Relaxed structures: Sr2Bi2O2Te3

In Sr2Bi2O2Te3, every Bi atom was replaced by As, In or La. Each began in the structure of Sr2Bi2O2Te3, and the atoms and the lattice relaxed within its symmetry.

Sr2Bi2O2Te3 (C2/m), relaxed in MS0 (VASP):
{"group": "C2/m", "cell": {"a": 14.465, "b": 4.282, "c": 9.77, "beta": 121.91}, "sites": [["Bi", "4i", 0.1876, 0.5, 0.1395], ["O", "4i", 0.1877, 0.5, 0.3584], ["Sr", "4i", 0.1219, 0, 0.4098], ["Te", "2a", 0, 0, 0], ["Te", "4i", 0.1315, 0.5, 0.7238]]}

Sr2Bi2O2Te3 (C2/m), relaxed in HISS (our DFT code):
{"group": "C2/m", "cell": {"a": 14.447, "b": 4.276, "c": 9.73, "beta": 121.78}, "sites": [["Bi", "4i", 0.189, 0.5, 0.1419], ["O", "4i", 0.1885, 0.5, 0.3561], ["Sr", "4i", 0.1233, 0, 0.409], ["Te", "2a", 0, 0, 0], ["Te", "4i", 0.1329, 0.5, 0.7218]]}

Sr2As2O2Te3 (C2/m), relaxed in PBEsol (our DFT code):
{"group": "C2/m", "cell": {"a": 13.69, "b": 4.061, "c": 9.318, "beta": 122.26}, "sites": [["As", "4i", 0.182, 0.5, 0.1529], ["O", "4i", 0.1854, 0.5, 0.3488], ["Sr", "4i", 0.1104, 0, 0.409], ["Te", "2a", 0, 0, 0], ["Te", "4i", 0.1434, 0.5, 0.7404]]}

Sr2As2O2Te3 (C2/m), relaxed in HSE06 (our DFT code):
{"group": "C2/m", "cell": {"a": 13.954, "b": 4.105, "c": 9.653, "beta": 123.3}, "sites": [["As", "4i", 0.1842, 0.5, 0.1631], ["O", "4i", 0.1853, 0.5, 0.3471], ["Sr", "4i", 0.1086, 0, 0.4026], ["Te", "2a", 0, 0, 0], ["Te", "4i", 0.1444, 0.5, 0.725]]}

Sr2As2O2Te3 (C2/m), relaxed in HISS (our DFT code):
{"group": "C2/m", "cell": {"a": 13.912, "b": 4.093, "c": 9.572, "beta": 123.09}, "sites": [["As", "4i", 0.1844, 0.5, 0.1615], ["O", "4i", 0.1859, 0.5, 0.3461], ["Sr", "4i", 0.1093, 0, 0.4032], ["Te", "2a", 0, 0, 0], ["Te", "4i", 0.1457, 0.5, 0.729]]}

Sr2In2O2Te3 (C2/m), relaxed in PBEsol (our DFT code):
{"group": "C2/m", "cell": {"a": 13.89, "b": 4.187, "c": 9.079, "beta": 120.52}, "sites": [["In", "4i", 0.18, 0.5, 0.1242], ["O", "4i", 0.1841, 0.5, 0.3567], ["Sr", "4i", 0.1241, 0, 0.4185], ["Te", "2a", 0, 0, 0], ["Te", "4i", 0.1441, 0.5, 0.77]]}

Sr2In2O2Te3 (C2/m), relaxed in HSE06 (our DFT code):
{"group": "C2/m", "cell": {"a": 14.131, "b": 4.229, "c": 9.085, "beta": 120.16}, "sites": [["In", "4i", 0.1788, 0.5, 0.122], ["O", "4i", 0.185, 0.5, 0.3543], ["Sr", "4i", 0.1267, 0, 0.4187], ["Te", "2a", 0, 0, 0], ["Te", "4i", 0.1483, 0.5, 0.7739]]}

Sr2In2O2Te3 (C2/m), relaxed in HISS (our DFT code):
{"group": "C2/m", "cell": {"a": 14.103, "b": 4.22, "c": 9.035, "beta": 120.06}, "sites": [["In", "4i", 0.1782, 0.5, 0.1209], ["O", "4i", 0.185, 0.5, 0.353], ["Sr", "4i", 0.1269, 0, 0.4189], ["Te", "2a", 0, 0, 0], ["Te", "4i", 0.1496, 0.5, 0.7754]]}

Sr2La2O2Te3 (C2/m), relaxed in PBEsol (our DFT code):
{"group": "C2/m", "cell": {"a": 14.18, "b": 4.381, "c": 9.665, "beta": 121.33}, "sites": [["La", "4i", 0.1907, 0.5, 0.138], ["O", "4i", 0.1911, 0.5, 0.3571], ["Sr", "4i", 0.1193, 0, 0.4092], ["Te", "2a", 0, 0, 0], ["Te", "4i", 0.1184, 0.5, 0.7275]]}

Sr2La2O2Te3 (C2/m), relaxed in MS0 (VASP):
{"group": "C2/m", "cell": {"a": 14.443, "b": 4.452, "c": 9.855, "beta": 121.68}, "sites": [["La", "4i", 0.1905, 0.5, 0.1415], ["O", "4i", 0.1919, 0.5, 0.3559], ["Sr", "4i", 0.1184, 0, 0.4084], ["Te", "2a", 0, 0, 0], ["Te", "4i", 0.1208, 0.5, 0.7287]]}

Sr2La2O2Te3 (C2/m), relaxed in HSE06 (our DFT code):
{"group": "C2/m", "cell": {"a": 14.436, "b": 4.44, "c": 9.833, "beta": 121.76}, "sites": [["La", "4i", 0.1902, 0.5, 0.14], ["O", "4i", 0.1923, 0.5, 0.3567], ["Sr", "4i", 0.1204, 0, 0.4086], ["Te", "2a", 0, 0, 0], ["Te", "4i", 0.121, 0.5, 0.7311]]}

Sr2La2O2Te3 (C2/m), relaxed in HISS (our DFT code):
{"group": "C2/m", "cell": {"a": 14.449, "b": 4.436, "c": 9.848, "beta": 121.89}, "sites": [["La", "4i", 0.1902, 0.5, 0.1399], ["O", "4i", 0.1924, 0.5, 0.3568], ["Sr", "4i", 0.1212, 0, 0.408], ["Te", "2a", 0, 0, 0], ["Te", "4i", 0.1214, 0.5, 0.7329]]}

Sr2In2O2Te3 (C2/m), held on the lattice of Sr2Bi2O2Te3, relaxed in r2SCAN (our DFT code):
{"group": "C2/m", "cell": {"a": 14.434, "b": 4.298, "c": 9.746, "beta": 121.52}, "sites": [["In", "4i", 0.1854, 0.5, 0.1371], ["O", "4i", 0.1891, 0.5, 0.3557], ["Sr", "4i", 0.1273, 0, 0.4066], ["Te", "2a", 0, 0, 0], ["Te", "4i", 0.1516, 0.5, 0.7785]]}

Sr2In2O2Te3 (C2/m), held on the lattice of Sr2Bi2O2Te3, relaxed in PBEsol (our DFT code):
{"group": "C2/m", "cell": {"a": 14.23, "b": 4.247, "c": 9.567, "beta": 121.39}, "sites": [["In", "4i", 0.1843, 0.5, 0.1323], ["O", "4i", 0.1887, 0.5, 0.356], ["Sr", "4i", 0.1265, 0, 0.4079], ["Te", "2a", 0, 0, 0], ["Te", "4i", 0.1485, 0.5, 0.7791]]}

Sr2In2O2Te3 (C2/m), held on the lattice of Sr2Bi2O2Te3, relaxed in HSE06 (our DFT code):
{"group": "C2/m", "cell": {"a": 14.489, "b": 4.285, "c": 9.739, "beta": 121.76}, "sites": [["In", "4i", 0.1865, 0.5, 0.1361], ["O", "4i", 0.1904, 0.5, 0.3544], ["Sr", "4i", 0.1284, 0, 0.404], ["Te", "2a", 0, 0, 0], ["Te", "4i", 0.1527, 0.5, 0.7825]]}

Sr2In2O2Te3 (C2/m), held on the lattice of Sr2Bi2O2Te3, relaxed in HISS (our DFT code):
{"group": "C2/m", "cell": {"a": 14.45, "b": 4.276, "c": 9.73, "beta": 121.78}, "sites": [["In", "4i", 0.187, 0.5, 0.1375], ["O", "4i", 0.1905, 0.5, 0.3535], ["Sr", "4i", 0.1283, 0, 0.4036], ["Te", "2a", 0, 0, 0], ["Te", "4i", 0.1542, 0.5, 0.7834]]}
